Relaxed surfaces of HgTe2Cd (Cmmm)

Miller indices refer to the conventional cell with roughly a = 11.3 Å, b = 11.3 Å, c = 4.6 Å. A slab's termination, or an adsorbate's site, needn't be the most stable one. Unless it was free, the lattice is the bulk crystal's, which may come from another functional.

A (110) slab (4 Cd, 4 Hg and 8 Te atoms), relaxed in r2SCAN+rVV10 with the first 8 atoms held:
16
Lattice="4.6512 0 0 0 7.9298 0 0 0 27.4401" pbc="T T F"
Te 0 1.45 11.22
Hg 0 6.506 11.165
Cd 2.326 2.54 12.321
Te 2.326 5.403 12.257
Cd 2.326 5.312 15.119
Te 2.326 2.449 15.183
Te 0 6.402 16.22
Hg 0 1.346 16.275
Te 2.326 2.29 7.014
Cd 2.326 4.873 7.96
Te 0 6.376 8.299
Hg 0 1.649 8.4
Hg 0 6.203 19.04
Te 0 1.477 19.141
Cd 2.326 2.979 19.48
Te 2.326 5.562 20.426

A (100) slab (6 Cd, 6 Hg and 12 Te atoms), relaxed in r2SCAN+rVV10 with the first 12 atoms held:
24
Lattice="4.6512 0 0 0 11.1595 0 0 0 31.2838" pbc="T T F"
Cd 2.326 1.969 12.825
Te 0 3.519 12.825
Te 0 7.641 12.825
Cd 2.326 9.19 12.825
Hg 0 5.58 14.828
Te 2.326 0 14.903
Te 2.326 5.58 16.381
Hg 0 0 16.456
Te 0 2.061 18.459
Cd 2.326 3.61 18.459
Cd 2.326 7.549 18.459
Te 0 9.098 18.459
Te 0 2.259 7.071
Cd 2.326 3.58 7.958
Te 2.326 5.973 9.256
Hg 0 0.859 9.393
Te 2.326 0.016 10.687
Hg 0 5.51 10.736
Hg 0 0.069 20.548
Te 2.326 5.564 20.597
Hg 0 4.721 21.891
Te 2.326 10.766 22.028
Cd 2.326 2 23.326
Te 0 3.32 24.213

A (010) slab (6 Cd, 6 Hg and 12 Te atoms), relaxed in r2SCAN+rVV10 with the first 12 atoms held:
24
Lattice="4.6512 0 0 0 11.2692 0 0 0 31.1192" pbc="T T F"
Te 2.326 2.079 12.77
Hg 0 3.631 12.77
Hg 0 7.638 12.77
Te 2.326 9.191 12.77
Cd 2.326 0 14.739
Te 0 5.635 14.831
Te 0 0 16.288
Cd 2.326 5.635 16.38
Hg 0 2.003 18.349
Te 2.326 3.556 18.349
Te 2.326 7.713 18.349
Hg 0 9.266 18.349
Te 2.326 7.927 7.088
Hg 0 9.265 7.97
Te 0 0.406 9.227
Cd 2.326 6.475 9.381
Te 0 5.64 10.652
Cd 2.326 11.259 10.727
Cd 2.326 5.645 20.393
Te 0 11.264 20.467
Cd 2.326 10.429 21.739
Te 0 5.228 21.892
Hg 0 7.638 23.149
Te 2.326 8.977 24.031
